Relaxed point defects in Mg3BeSe4 (I-42m)

Each is one defect in a periodic cell, named by the atoms that it adds and removes. Nearby atoms may have rearranged, and its site needn't be the most stable one. Unless it was free, the lattice is the bulk crystal's, which may come from another functional.

One Se vacancy (Be6Mg18Se23, charge +2), relaxed in r2SCAN+rVV10:
47
Lattice="2.8752 -8.6257 -5.6921 2.8752 8.6257 -5.6921 8.6257 -2.8752 5.6921" pbc="T T T"
Mg 5.751 -2.932 -8.529
Se 7.061 -4.475 -7.026
Se 4.478 -1.268 -7.048
Se 10.105 -1.28 -6.968
Se 4.498 4.362 -6.985
Be 5.744 -5.759 -5.74
Mg 8.59 -2.939 -5.679
Be 5.393 -0.354 -5.331
Se 7.062 -7.024 -4.395
Se 4.489 -4.392 -4.424
Se 10.204 -4.447 -4.371
Se 12.754 -1.372 -4.432
Se 7.062 -1.297 -4.367
Se 4.442 1.305 -4.362
Se 4.377 6.993 -4.438
Se 10.224 1.296 -4.345
Se 7.045 4.463 -4.347
Mg 6.027 -8.913 -3.2
Mg 2.61 -5.457 -3.226
Mg 8.664 -5.777 -2.851
Mg 5.741 -2.862 -2.803
Mg 11.443 -2.858 -2.829
Mg 2.838 0.003 -2.817
Mg 8.618 0.026 -2.811
Mg 5.781 2.849 -2.818
Mg 11.552 2.87 -2.776
Mg 8.614 5.778 -2.76
Se 7.405 -4.124 -1.378
Se 9.932 -7.344 -1.312
Se 4.177 -1.552 -1.3
Se 9.925 -1.545 -1.3
Se 1.55 1.575 -1.311
Se 7.34 1.582 -1.3
Se 9.925 4.156 -1.327
Mg 11.491 -5.72 -0.07
Be 8.614 -8.613 -0.028
Be 2.899 -2.882 -0.032
Be 8.651 -2.842 0.017
Mg 5.794 0.013 -0.022
Mg 11.466 -0.008 0.016
Be 8.636 2.877 0.021
Mg 6.157 -5.348 0.372
Se 9.937 -4.199 1.318
Se 7.287 -1.598 1.333
Se 9.921 1.564 1.327
Mg 8.615 -0.018 2.83
Mg 8.616 -2.886 5.634

One Se vacancy (Be6Mg18Se23, charge -2), loosely relaxed in r2SCAN+rVV10:
47
Lattice="2.8752 -8.6257 -5.6921 2.8752 8.6257 -5.6921 8.6257 -2.8752 5.6921" pbc="T T T"
Mg 5.779 0.011 -11.307
Mg 5.774 -2.834 -8.556
Mg 8.527 0.487 -8.14
Mg 5.876 2.183 -7.852
Se 7.051 -4.449 -7.03
Se 4.266 -1.52 -6.991
Se 10.161 -1.303 -7.037
Se 4.569 4.442 -6.988
Be 5.463 0.158 -6.05
Mg 8.592 -2.841 -5.712
Be 11.486 -0.052 -5.671
Mg 2.939 2.903 -5.748
Be 5.741 -5.743 -5.642
Mg 2.833 -3.079 -5.564
Se 6.966 -1.173 -4.568
Se 7.144 4.362 -4.466
Se 7.091 -7.085 -4.432
Se 10.179 -4.427 -4.393
Se 4.379 1.308 -4.356
Se 10.201 1.321 -4.389
Se 12.858 -1.281 -4.33
Se 4.405 -4.608 -4.228
Se 4.546 7.182 -4.236
Mg 5.746 -2.834 -2.978
Mg 8.556 -5.731 -2.85
Mg 8.59 -0.007 -2.944
Mg 5.757 2.886 -2.897
Mg 11.562 -2.874 -2.837
Mg 2.845 0.004 -2.821
Mg 11.542 2.814 -2.819
Se 7.389 -4.008 -1.383
Se 9.965 -1.514 -1.361
Se 7.339 1.579 -1.354
Se 9.866 -7.337 -1.335
Se 4.21 -1.553 -1.336
Se 1.546 1.583 -1.309
Se 9.975 4.196 -1.311
Mg 5.8 -5.905 -0.43
Be 8.68 -2.817 -0.023
Mg 5.778 0.004 -0.024
Be 8.63 2.902 -0.012
Be 2.916 -2.845 0.066
Se 9.928 -4.198 1.323
Se 7.35 -1.546 1.327
Se 9.957 1.584 1.282
Mg 5.74 -2.889 2.82
Mg 8.635 0.05 2.856

One Se vacancy (Be6Mg18Se23, charge -1, atomic moments summing to 0.3 μB), relaxed in r2SCAN+rVV10:
47
Lattice="2.8752 -8.6257 -5.6921 2.8752 8.6257 -5.6921 8.6257 -2.8752 5.6921" pbc="T T T"
Mg 5.778 0.002 -11.319
Mg 5.771 -2.854 -8.558
Mg 8.437 0.367 -8.194
Mg 6.007 2.432 -8.08
Se 7.042 -4.46 -7.017
Se 4.338 -1.413 -7.017
Se 10.162 -1.272 -7.021
Se 4.538 4.417 -7.017
Be 5.607 0.025 -5.863
Mg 8.605 -2.858 -5.725
Be 11.507 -0.03 -5.651
Be 5.742 -5.759 -5.636
Mg 2.86 -2.997 -5.612
Se 6.997 -1.222 -4.509
Se 7.121 4.377 -4.459
Se 7.049 -7.088 -4.363
Se 10.172 -4.44 -4.404
Se 4.424 1.324 -4.423
Se 10.178 1.33 -4.412
Se 4.405 -4.558 -4.267
Se 12.872 -1.284 -4.286
Se 4.53 7.145 -4.26
Mg 8.597 -5.751 -2.85
Mg 5.75 -2.862 -2.921
Mg 11.495 -2.88 -2.865
Mg 2.881 0.012 -2.855
Mg 8.591 0.019 -2.909
Mg 5.755 2.889 -2.888
Se 7.372 -4.085 -1.365
Se 9.937 -1.521 -1.355
Se 9.907 -7.341 -1.318
Se 4.202 -1.556 -1.337
Se 1.57 1.565 -1.314
Se 7.308 1.575 -1.333
Se 9.963 4.195 -1.316
Mg 5.735 -5.878 -0.342
Be 2.902 -2.861 0.035
Be 8.654 -2.839 -0.019
Mg 5.741 0.005 0.014
Mg 11.514 0.046 -0.044
Be 8.626 2.894 -0.02
Se 9.943 -4.18 1.308
Se 7.334 -1.558 1.319
Se 9.935 1.584 1.3
Mg 8.66 -5.782 2.84
Mg 5.73 -2.878 2.823
Mg 8.637 0.012 2.856

One Mg vacancy (Be6Mg17Se24, charge -2), relaxed in r2SCAN+rVV10:
47
Lattice="2.8752 -8.6257 -5.6921 2.8752 8.6257 -5.6921 8.6257 -2.8752 5.6921" pbc="T T T"
Mg 5.791 -2.84 -8.642
Mg 8.561 -0.064 -8.641
Mg 5.696 2.819 -8.639
Se 7.073 -4.41 -7.037
Se 4.447 -1.312 -7.042
Se 10.184 -1.263 -7.046
Se 7.053 1.301 -7.049
Se 4.469 4.401 -7.03
Be 5.744 -5.759 -5.766
Mg 2.882 -2.865 -5.694
Mg 8.66 -2.858 -5.734
Be 5.751 0.002 -5.725
Mg 8.615 2.857 -5.706
Be 11.516 -0.01 -5.642
Be 5.725 5.741 -5.644
Se 12.804 -1.318 -4.463
Se 4.428 7.047 -4.474
Se 7.06 -7.046 -4.376
Se 4.458 -4.429 -4.383
Se 10.177 -4.447 -4.385
Se 7.074 -1.302 -4.393
Se 4.437 1.281 -4.38
Se 10.19 1.339 -4.363
Se 7.088 4.424 -4.369
Mg 8.633 -5.757 -2.853
Mg 5.756 -2.869 -2.859
Mg 11.556 -2.832 -2.934
Mg 5.749 2.87 -2.856
Mg 2.829 0.04 -2.769
Mg 8.637 0.009 -2.844
Mg 11.458 2.919 -2.751
Mg 8.672 5.689 -2.757
Se 9.935 -7.3 -1.315
Se 7.321 -4.183 -1.32
Se 4.195 -1.591 -1.322
Se 9.94 -1.592 -1.329
Se 7.276 1.523 -1.313
Se 1.578 1.558 -1.252
Se 9.929 4.17 -1.236
Be 8.631 -2.878 0.02
Mg 5.73 -0.035 0.033
Mg 11.5 0.003 -0.005
Be 8.638 2.876 -0.048
Se 9.933 -4.188 1.338
Se 7.322 -1.589 1.346
Se 9.902 1.528 1.323
Mg 8.678 -0.059 2.93

One Be vacancy (Be5Mg18Se24, charge -2), relaxed in r2SCAN+rVV10:
47
Lattice="2.8752 -8.6257 -5.6921 2.8752 8.6257 -5.6921 8.6257 -2.8752 5.6921" pbc="T T T"
Mg 5.734 -0.005 -11.326
Mg 5.683 -2.859 -8.52
Se 4.383 -1.352 -7.07
Se 7.118 1.36 -7.066
Se 7.047 -4.422 -7.007
Se 10.194 -1.311 -7.021
Se 4.448 4.44 -7.006
Be 5.744 -5.718 -5.697
Be 11.486 -0.008 -5.687
Mg 8.601 2.836 -5.736
Mg 8.582 -2.839 -5.648
Mg 2.923 2.837 -5.632
Se 7.083 -7.06 -4.422
Se 10.178 -4.457 -4.423
Se 4.435 -4.422 -4.392
Se 12.783 -1.3 -4.353
Se 10.195 1.3 -4.362
Se 7.063 4.441 -4.37
Se 4.452 7.044 -4.362
Se 7.112 -1.357 -4.321
Se 4.398 1.351 -4.313
Mg 8.622 -5.743 -2.86
Mg 5.814 -2.868 -2.869
Mg 8.627 -0.082 -2.86
Mg 2.895 0.057 -2.85
Mg 5.687 2.865 -2.863
Mg 5.74 -8.566 -2.836
Mg 2.934 -5.764 -2.828
Mg 11.497 -2.939 -2.829
Mg 11.511 2.857 -2.842
Mg 8.617 5.75 -2.848
Se 7.338 1.571 -1.358
Se 9.913 -7.327 -1.32
Se 7.34 -4.197 -1.285
Se 4.184 -1.582 -1.326
Se 9.961 -1.575 -1.288
Se 1.529 1.564 -1.28
Se 9.941 4.186 -1.316
Mg 11.523 -5.712 -0.062
Mg 5.77 -0.001 -0.055
Be 2.881 -2.876 0.002
Be 8.658 -2.882 0.006
Be 8.612 2.86 -0.015
Se 9.934 -4.188 1.344
Se 7.32 -1.566 1.314
Se 9.92 1.555 1.279
Mg 8.632 0.012 2.847

One Be vacancy (Be5Mg18Se24, charge -1, atomic moments summing to 0.6 μB), relaxed in r2SCAN+rVV10:
47
Lattice="2.8752 -8.6257 -5.6921 2.8752 8.6257 -5.6921 8.6257 -2.8752 5.6921" pbc="T T T"
Mg 5.741 -0.003 -11.35
Mg 5.681 -2.841 -8.53
Mg 5.79 2.833 -8.515
Se 7.033 -4.423 -7.024
Se 4.404 -1.337 -7.016
Se 10.197 -1.303 -7.025
Se 7.134 1.33 -7.034
Se 4.456 4.43 -7.004
Be 5.742 -5.727 -5.701
Mg 8.591 -2.839 -5.715
Be 11.497 -0.01 -5.69
Mg 2.923 2.831 -5.673
Be 5.748 5.743 -5.676
Se 7.075 -7.053 -4.425
Se 4.422 -4.442 -4.389
Se 10.167 -4.446 -4.423
Se 12.786 -1.314 -4.355
Se 10.213 1.313 -4.376
Se 7.068 4.441 -4.371
Se 4.445 7.05 -4.364
Se 7.117 -1.325 -4.282
Se 4.407 1.313 -4.279
Mg 5.751 -8.576 -2.854
Mg 8.621 -5.753 -2.867
Mg 5.728 -2.876 -2.854
Mg 11.512 -2.957 -2.838
Mg 2.857 0.01 -2.826
Mg 8.672 0.002 -2.829
Mg 5.73 2.879 -2.846
Mg 11.516 2.862 -2.836
Se 9.913 -7.331 -1.327
Se 7.337 -4.169 -1.328
Se 4.169 -1.577 -1.304
Se 9.96 -1.589 -1.311
Se 1.536 1.573 -1.296
Se 7.333 1.575 -1.336
Se 9.941 4.183 -1.317
Mg 11.501 -5.728 -0.056
Mg 5.748 -5.766 -0.04
Be 8.645 -2.876 0
Mg 5.764 -0.001 -0.034
Be 8.619 2.87 -0.017
Se 9.922 -4.19 1.328
Se 7.321 -1.569 1.308
Se 9.932 1.553 1.281
Mg 5.751 -2.875 2.845
Mg 8.627 0.009 2.838

One interstitial Se atom (Be6Mg18Se25, charge -2), loosely relaxed in r2SCAN+rVV10:
49
Lattice="2.8752 -8.6257 -5.6921 2.8752 8.6257 -5.6921 8.6257 -2.8752 5.6921" pbc="T T T"
Mg 5.71 -2.814 -8.651
Se 6.975 -4.34 -7.11
Se 4.51 -1.244 -7.037
Se 7.176 1.316 -6.966
Se 4.448 4.445 -6.957
Se 10.035 -1.487 -6.515
Be 5.49 -5.547 -5.878
Be 5.802 0.042 -5.686
Mg 3.008 -2.75 -5.599
Be 11.535 0.01 -5.562
Be 5.754 5.786 -5.648
Mg 8.459 -3.058 -5.437
Se 6.691 -6.83 -4.729
Se 4.472 1.363 -4.38
Se 4.485 7.135 -4.362
Se 10.15 -4.649 -4.297
Se 4.425 -4.334 -4.298
Se 6.96 -1.299 -4.264
Se 12.907 -1.319 -4.308
Se 10.217 1.359 -4.256
Se 7.106 4.524 -4.331
Se 8.528 -8.736 -3.222
Mg 11.538 -2.97 -2.975
Mg 8.545 -6.183 -2.934
Mg 6 -8.612 -2.817
Mg 2.947 -5.742 -2.784
Mg 8.63 -0.024 -2.831
Mg 2.88 0.119 -2.803
Mg 5.758 2.956 -2.832
Mg 5.775 -2.904 -2.702
Se 7.428 -4.391 -1.469
Se 10.046 -1.64 -1.459
Se 1.372 1.703 -1.515
Se 4.133 -1.552 -1.319
Se 7.302 1.57 -1.345
Se 9.925 4.264 -1.309
Se 10.075 -7.197 -0.997
Be 8.84 -3.114 -0.199
Mg 5.708 -0.006 0.016
Mg 11.46 -0.028 -0.022
Mg 0.069 0.073 -0.037
Be 8.617 2.875 -0.032
Mg 5.826 -5.693 0.063
Se 7.548 -1.903 0.922
Se 9.871 1.531 1.282
Se 10.06 -4.173 1.37
Mg 8.241 -0.037 2.677
Mg 8.674 -5.67 2.893
Mg 5.789 -2.622 2.865

One interstitial Se atom (Be6Mg18Se25, charge -1, atomic moments summing to 0.7 μB), relaxed in r2SCAN+rVV10:
49
Lattice="2.8752 -8.6257 -5.6921 2.8752 8.6257 -5.6921 8.6257 -2.8752 5.6921" pbc="T T T"
Mg 5.762 -2.85 -8.622
Mg 5.805 2.864 -8.462
Mg 8.74 -0.023 -8.426
Se 7.005 -4.418 -7.053
Se 4.518 -1.266 -7.05
Se 7.103 1.308 -6.879
Se 4.451 4.436 -6.938
Se 10.114 -1.404 -6.657
Be 5.468 -5.567 -5.848
Mg 2.923 -8.573 -5.707
Mg 2.905 -2.743 -5.749
Be 5.765 0.019 -5.636
Be 11.54 0.001 -5.567
Mg 8.529 -3.004 -5.523
Se 4.271 -4.29 -4.382
Se 4.5 7.118 -4.374
Se 10.155 -4.601 -4.332
Se 7.001 -1.332 -4.278
Se 12.88 -1.323 -4.306
Se 4.451 1.333 -4.347
Se 10.256 1.353 -4.286
Se 7.107 4.527 -4.318
Se 6.354 -6.508 -4.13
Mg 8.572 -6.035 -2.875
Mg 11.531 -2.956 -2.936
Mg 8.696 -0.036 -2.887
Mg 5.768 -3.006 -2.816
Mg 2.895 0.07 -2.789
Mg 5.77 2.921 -2.847
Se 1.431 1.667 -1.457
Se 7.429 -4.291 -1.35
Se 4.186 -1.619 -1.369
Se 10.022 -1.635 -1.395
Se 7.377 1.562 -1.402
Se 9.904 4.287 -1.323
Se 9.996 -7.285 -1.116
Mg 6.152 -0.401 -0.315
Be 8.862 -3.098 -0.095
Be 2.907 -2.859 0.039
Mg 11.476 -0.027 0.007
Be 8.648 2.892 -0.038
Mg 5.814 -5.706 0.081
Se 7.63 -1.902 1.172
Se 9.891 1.558 1.293
Se 10.071 -4.229 1.387
Se 5.437 0.123 1.947
Mg 8.31 0.035 2.706
Mg 5.737 -2.569 2.837
Mg 8.661 -5.691 2.931

One interstitial Mg atom (Be6Mg19Se24, charge +2), loosely relaxed in r2SCAN+rVV10:
49
Lattice="2.8752 -8.6257 -5.6921 2.8752 8.6257 -5.6921 8.6257 -2.8752 5.6921" pbc="T T T"
Mg 5.765 -0.008 -11.342
Mg 8.596 -0.004 -8.516
Mg 5.829 -2.839 -8.439
Se 4.49 4.478 -7.052
Se 7.079 -4.492 -7.002
Se 4.415 -1.304 -7.018
Se 10.191 -1.286 -6.998
Se 7.037 1.312 -7.009
Be 5.742 -5.738 -5.661
Mg 2.864 -2.851 -5.666
Mg 8.641 -2.894 -5.721
Be 5.76 -0.012 -5.731
Mg 3.123 2.86 -5.718
Se 10.193 -4.458 -4.38
Se 4.438 -4.426 -4.4
Se 7.026 -1.362 -4.444
Se 12.812 -1.28 -4.396
Se 4.481 1.242 -4.35
Se 10.218 1.358 -4.418
Se 7.083 4.453 -4.389
Se 4.447 7.028 -4.362
Se 7.01 -7.012 -4.31
Mg 8.617 -0.003 -3.1
Mg 2.903 -5.747 -2.876
Mg 5.736 -2.881 -2.868
Mg 11.579 -2.909 -2.939
Mg 5.712 2.919 -2.926
Mg 8.623 -5.734 -2.83
Mg 2.856 -0.009 -2.84
Mg 8.554 5.715 -2.765
Se 9.957 -1.549 -1.363
Se 9.905 -7.268 -1.279
Se 7.314 -4.151 -1.336
Se 4.154 -1.598 -1.344
Se 1.609 1.53 -1.262
Se 7.299 1.544 -1.347
Se 9.95 4.186 -1.307
Be 8.625 -8.612 -0.002
Mg 5.75 -5.74 -0.045
Be 8.614 -2.969 -0.004
Be 2.879 -2.872 0.005
Mg 5.502 0.017 0.019
Mg 8.632 -0.005 0.002
Be 8.639 2.972 0
Se 9.912 -4.156 1.323
Se 9.979 1.538 1.348
Se 7.286 -1.537 1.357
Mg 8.628 -5.743 2.842
Mg 8.635 0.004 3.094

One interstitial Be atom (Be7Mg18Se24, charge +1, atomic moments summing to 0.3 μB), relaxed in r2SCAN+rVV10:
49
Lattice="2.8752 -8.6257 -5.6921 2.8752 8.6257 -5.6921 8.6257 -2.8752 5.6921" pbc="T T T"
Mg 5.73 -0.002 -11.335
Mg 8.564 -0.003 -8.516
Mg 5.729 -2.795 -8.386
Se 4.241 -1.142 -7.138
Se 7.097 -4.414 -6.964
Se 10.193 -1.249 -7.013
Se 7.012 1.343 -7.014
Se 4.472 4.467 -7.007
Be 5.636 0.046 -5.769
Be 5.741 -5.683 -5.663
Mg 3.106 2.927 -5.56
Be 5.728 5.753 -5.644
Mg 8.696 -2.786 -5.538
Se 10.18 -4.606 -4.461
Se 6.869 -1.305 -4.487
Se 4.412 -4.375 -4.399
Se 12.812 -1.25 -4.415
Se 10.184 1.356 -4.399
Se 6.983 -7.007 -4.321
Se 4.501 1.297 -4.266
Se 7.08 4.457 -4.345
Se 4.385 7.018 -4.338
Mg 8.817 -0.379 -3.17
Mg 11.22 -2.717 -3.098
Mg 2.876 -5.726 -2.883
Mg 8.594 -5.719 -2.83
Mg 5.707 -2.832 -2.843
Mg 2.856 0.019 -2.801
Mg 11.475 2.847 -2.821
Mg 5.799 2.896 -2.785
Mg 8.574 5.782 -2.786
Se 7.467 1.325 -1.357
Se 9.9 -7.222 -1.271
Se 7.324 -4.096 -1.307
Se 4.14 -1.569 -1.271
Se 1.578 1.572 -1.252
Se 9.923 4.191 -1.324
Se 9.946 -1.444 -1.02
Be 8.632 2.864 -0.069
Be 8.616 -8.572 0.005
Mg 5.742 -5.73 -0.024
Mg 11.484 -5.64 0.004
Mg 5.578 0.07 0.011
Be 8.618 -2.918 0.092
Be 8.669 -0.005 0.06
Se 7.339 -1.408 1.32
Se 9.889 1.495 1.301
Se 9.895 -4.159 1.398
Mg 8.614 0.049 3.071

Se in place of one Mg atom (Be6Mg17Se25, charge -2), loosely relaxed in r2SCAN+rVV10:
48
Lattice="2.8752 -8.6257 -5.6921 2.8752 8.6257 -5.6921 8.6257 -2.8752 5.6921" pbc="T T T"
Se 5.305 0.401 -10.109
Mg 5.797 2.597 -8.665
Mg 5.775 -2.862 -8.589
Se 10.171 -1.247 -7.154
Se 4.548 4.344 -7.071
Se 7.135 -4.409 -7.035
Se 4.476 -1.424 -6.885
Se 7.12 1.27 -6.932
Be 5.782 -5.758 -5.81
Mg 8.717 -2.837 -5.752
Be 5.804 -0.048 -5.658
Mg 2.935 2.844 -5.721
Mg 2.851 -2.96 -5.637
Se 7.067 -7.057 -4.422
Se 4.459 -4.527 -4.385
Se 10.256 -4.434 -4.441
Se 7.135 -1.348 -4.359
Se 4.491 1.264 -4.373
Se 10.06 1.47 -4.432
Se 7.063 4.478 -4.354
Se 4.483 6.941 -4.439
Se 12.183 -0.728 -4.161
Mg 5.627 -8.631 -2.988
Mg 8.648 -5.71 -2.949
Mg 11.764 -2.976 -2.941
Mg 5.748 -2.906 -2.904
Mg 5.793 2.851 -2.853
Mg 2.853 0.018 -2.835
Mg 8.725 -0.042 -2.84
Mg 11.516 2.84 -2.799
Mg 8.713 5.699 -2.806
Se 9.928 -7.281 -1.419
Se 7.343 -4.175 -1.374
Se 4.198 -1.608 -1.37
Se 1.643 1.608 -1.376
Se 9.918 4.076 -1.37
Se 10.024 -1.672 -1.332
Se 7.311 1.469 -1.336
Be 8.414 -8.413 -0.204
Be 8.662 2.84 -0.1
Mg 5.683 -5.628 -0.049
Be 2.881 -2.93 -0.047
Be 8.667 -2.892 -0.014
Mg 5.735 -0.059 -0.007
Se 9.935 -4.223 1.321
Se 7.346 -1.596 1.292
Se 9.955 1.534 1.271
Mg 8.697 -0.047 2.838

Se in place of one Mg atom (Be6Mg17Se25, charge +1, atomic moments summing to 0.6 μB), relaxed in r2SCAN+rVV10:
48
Lattice="2.8752 -8.6257 -5.6921 2.8752 8.6257 -5.6921 8.6257 -2.8752 5.6921" pbc="T T T"
Mg 5.747 -2.904 -8.532
Se 7.069 -4.452 -7.001
Se 4.463 -1.311 -7.015
Se 10.184 -1.304 -7.011
Se 7.068 1.28 -6.956
Se 4.355 4.495 -6.866
Be 5.831 -5.844 -5.75
Mg 8.634 -2.878 -5.682
Be 5.731 -0.007 -5.674
Mg 8.632 2.883 -5.677
Se 4.55 -4.377 -4.503
Se 12.754 -1.374 -4.487
Se 7.073 -7.077 -4.373
Se 10.218 -4.434 -4.378
Se 7.052 -1.315 -4.378
Se 10.199 1.292 -4.365
Se 4.449 1.285 -4.349
Se 7.077 4.432 -4.343
Se 4.461 7.027 -4.345
Se 2.632 -5.445 -3.162
Mg 8.64 -5.746 -2.866
Mg 5.741 -8.615 -2.845
Mg 5.796 -2.855 -2.784
Mg 11.485 -2.906 -2.79
Mg 2.888 -0.03 -2.839
Mg 8.613 -0.003 -2.84
Mg 5.761 2.861 -2.835
Mg 11.473 2.891 -2.848
Se 9.935 -7.321 -1.327
Se 7.338 -4.208 -1.31
Se 4.188 -1.587 -1.298
Se 9.914 -1.584 -1.316
Se 1.583 1.557 -1.331
Se 7.329 1.569 -1.307
Se 9.933 4.192 -1.295
Be 8.57 -8.571 -0.062
Mg 11.459 -5.703 -0.051
Be 8.622 -2.89 0.011
Mg 0.093 -0.068 -0.039
Mg 5.777 -0.012 0.006
Be 8.633 2.87 0.006
Be 2.954 -2.859 0.075
Mg 11.449 -0.083 0.071
Se 9.931 -4.19 1.33
Se 7.33 -1.584 1.319
Se 9.927 1.563 1.323
Mg 8.625 -0.01 2.84
Mg 5.765 -2.865 2.858

Se in place of one Mg atom (Be6Mg17Se25, charge -1, atomic moments summing to 0.6 μB), relaxed in r2SCAN+rVV10:
48
Lattice="2.8752 -8.6257 -5.6921 2.8752 8.6257 -5.6921 8.6257 -2.8752 5.6921" pbc="T T T"
Se 5.35 -0.073 -10.367
Mg 5.722 -2.864 -8.562
Se 10.178 -1.236 -7.087
Se 7.05 1.271 -7.057
Se 4.481 4.404 -7.051
Se 7.107 -4.404 -7.032
Se 4.452 -1.384 -6.896
Be 5.778 -5.763 -5.813
Mg 8.673 -2.838 -5.739
Be 5.776 -0.016 -5.68
Mg 2.894 2.851 -5.709
Se 7.073 -7.065 -4.438
Se 4.466 -4.493 -4.401
Se 10.194 -4.45 -4.421
Se 7.118 -1.299 -4.38
Se 4.491 1.307 -4.39
Se 10.144 1.431 -4.385
Se 7.125 4.442 -4.384
Se 4.577 6.831 -4.356
Se 12.406 -0.984 -4.23
Mg 5.703 -8.634 -2.979
Mg 2.881 -5.805 -2.921
Mg 8.621 -5.744 -2.911
Mg 11.643 -3.008 -2.895
Mg 5.77 -2.887 -2.91
Mg 5.777 2.895 -2.863
Mg 2.872 0.048 -2.841
Mg 8.706 -0.025 -2.843
Se 9.935 -7.288 -1.377
Se 7.331 -4.181 -1.364
Se 4.209 -1.593 -1.38
Se 7.33 1.532 -1.359
Se 1.633 1.604 -1.365
Se 9.99 -1.645 -1.337
Se 9.896 4.176 -1.288
Be 8.499 -8.458 -0.126
Mg 5.722 -5.724 -0.075
Be 2.95 -2.948 -0.079
Be 8.644 -2.88 -0.017
Mg 5.76 -0.027 -0.038
Be 8.615 2.852 -0.035
Mg 11.469 -5.798 0.06
Se 9.929 -4.179 1.327
Se 7.343 -1.566 1.287
Se 9.926 1.555 1.278
Mg 8.638 -5.694 2.907
Mg 5.806 -2.847 2.861
Mg 8.69 -0.037 2.856

Mg in place of one Se atom (Be6Mg19Se23, charge +2), relaxed in r2SCAN+rVV10:
48
Lattice="2.8752 -8.6257 -5.6921 2.8752 8.6257 -5.6921 8.6257 -2.8752 5.6921" pbc="T T T"
Mg 5.8 -2.891 -8.595
Se 7.069 -4.448 -7.066
Se 4.396 -1.348 -7.053
Se 10.106 -1.257 -7.037
Se 4.541 4.378 -7.035
Mg 6.725 1.127 -6.179
Be 5.77 -5.731 -5.75
Mg 8.64 -2.923 -5.76
Be 5.087 -0.661 -5.166
Se 4.498 -4.375 -4.451
Se 7.045 -1.232 -4.453
Se 7.051 -7.011 -4.422
Se 10.241 -4.405 -4.422
Se 12.836 -1.289 -4.402
Se 4.478 1.282 -4.419
Se 10.178 1.298 -4.407
Se 7.07 4.384 -4.425
Se 4.472 7.082 -4.4
Mg 2.998 -5.748 -2.958
Mg 5.716 -8.504 -2.897
Mg 8.69 -5.764 -2.947
Mg 11.478 -2.81 -2.889
Mg 5.753 -2.883 -2.829
Mg 2.805 -0.016 -2.783
Mg 8.633 0.053 -2.79
Mg 5.812 2.862 -2.793
Mg 8.597 5.773 -2.83
Se 7.499 -4.064 -1.463
Se 9.88 -7.369 -1.386
Se 9.951 4.166 -1.372
Se 4.203 -1.562 -1.334
Se 9.972 -1.518 -1.325
Se 1.558 1.602 -1.333
Se 7.324 1.562 -1.276
Mg 11.399 -5.842 -0.066
Be 8.61 -8.642 -0.042
Be 2.901 -2.875 -0.029
Be 8.691 -2.813 -0.006
Mg 5.75 -0.01 0.028
Mg 11.484 0.066 -0.043
Be 8.666 2.901 -0.021
Mg 6.138 -5.407 0.11
Se 9.961 -4.19 1.286
Se 7.314 -1.607 1.302
Se 9.942 1.59 1.304
Mg 8.685 -5.784 2.847
Mg 8.623 -0.01 2.796
Mg 8.622 -2.883 5.645

Mg in place of one Se atom (Be6Mg19Se23, charge +4), relaxed in r2SCAN+rVV10:
48
Lattice="2.8752 -8.6257 -5.6921 2.8752 8.6257 -5.6921 8.6257 -2.8752 5.6921" pbc="T T T"
Mg 5.65 -2.871 -8.659
Se 4.419 -1.301 -7.061
Se 9.935 -1.162 -7.081
Se 6.892 -4.284 -6.987
Se 4.559 4.2 -7.015
Be 5.685 -5.759 -5.808
Mg 8.566 -2.853 -5.723
Mg 2.907 2.882 -5.596
Be 5.323 -0.422 -5.352
Se 7.101 -7.026 -4.596
Se 12.655 -1.386 -4.591
Se 4.342 6.937 -4.59
Se 10.173 -4.458 -4.544
Se 4.451 -4.439 -4.462
Se 7.098 -1.181 -4.355
Se 10.053 1.358 -4.416
Mg 7.375 1.609 -4.362
Se 7.097 4.291 -4.393
Se 4.563 1.323 -4.311
Mg 5.927 -8.829 -3.396
Mg 2.614 -5.606 -3.309
Mg 8.651 -5.801 -2.984
Mg 11.472 -2.947 -2.967
Mg 5.72 -2.937 -2.846
Mg 2.799 -0.079 -2.848
Mg 11.607 2.714 -2.703
Mg 8.479 5.885 -2.737
Mg 8.867 -0.179 -2.638
Mg 5.611 3.059 -2.591
Se 7.475 -4.114 -1.499
Se 7.347 1.533 -1.516
Se 9.891 4.156 -1.523
Se 9.868 -7.371 -1.416
Se 4.151 -1.641 -1.369
Se 1.541 1.585 -1.44
Se 10.168 -1.659 -1.216
Be 8.51 -8.585 -0.153
Mg 5.771 -0.057 -0.166
Mg 11.437 -5.811 -0.131
Be 2.899 -2.982 -0.11
Be 8.724 -2.875 -0.118
Be 8.622 2.888 -0.141
Mg 6.83 -4.657 0.85
Se 7.242 -1.709 1.223
Se 9.844 1.561 1.209
Se 9.849 -4.309 1.298
Mg 8.555 -0.049 2.732
Mg 8.589 -2.882 5.486

Mg in place of one Se atom (Be6Mg19Se23, charge -2), relaxed in r2SCAN+rVV10:
48
Lattice="2.8752 -8.6257 -5.6921 2.8752 8.6257 -5.6921 8.6257 -2.8752 5.6921" pbc="T T T"
Mg 5.789 0.07 -11.127
Mg 5.766 -2.785 -8.546
Se 7.102 -4.415 -7.125
Se 9.893 -1.106 -7.147
Se 4.695 4.172 -7.09
Se 4.309 -1.374 -6.997
Mg 6.897 1.289 -6.573
Be 5.78 -5.684 -5.816
Be 11.268 0.061 -5.779
Mg 8.56 -2.803 -5.735
Be 5.862 5.56 -5.696
Mg 3.023 2.869 -5.63
Be 5.501 -0.224 -5.426
Se 7.138 -6.991 -4.574
Se 4.462 -4.364 -4.561
Se 12.572 -1.248 -4.524
Se 4.51 6.893 -4.503
Se 10.209 -4.374 -4.445
Se 10.196 1.368 -4.296
Se 7.209 4.419 -4.31
Se 6.975 -1.458 -4.218
Se 4.308 1.208 -4.138
Mg 5.379 -8.244 -3.176
Mg 3.166 -6.125 -3.245
Mg 8.618 -5.711 -2.951
Mg 8.616 -0.026 -2.872
Mg 5.829 2.832 -2.892
Mg 5.72 -3.107 -2.751
Mg 11.5 -2.814 -2.836
Mg 11.598 2.764 -2.694
Mg 8.57 5.862 -2.716
Mg 2.78 -0.083 -2.644
Se 9.808 -7.329 -1.398
Se 7.592 -4.059 -1.318
Se 4.233 -1.663 -1.278
Se 1.484 1.6 -1.278
Se 7.385 1.571 -1.312
Se 10.011 4.246 -1.272
Se 10.012 -1.477 -1.248
Mg 11.355 -5.782 -0.054
Mg 5.986 -5.623 -0.147
Mg 5.812 -0.035 -0.049
Be 8.687 2.93 -0.017
Be 8.747 -2.801 0.087
Se 9.979 1.596 1.304
Se 9.928 -4.22 1.419
Se 7.334 -1.557 1.366
Mg 8.629 0.057 2.842
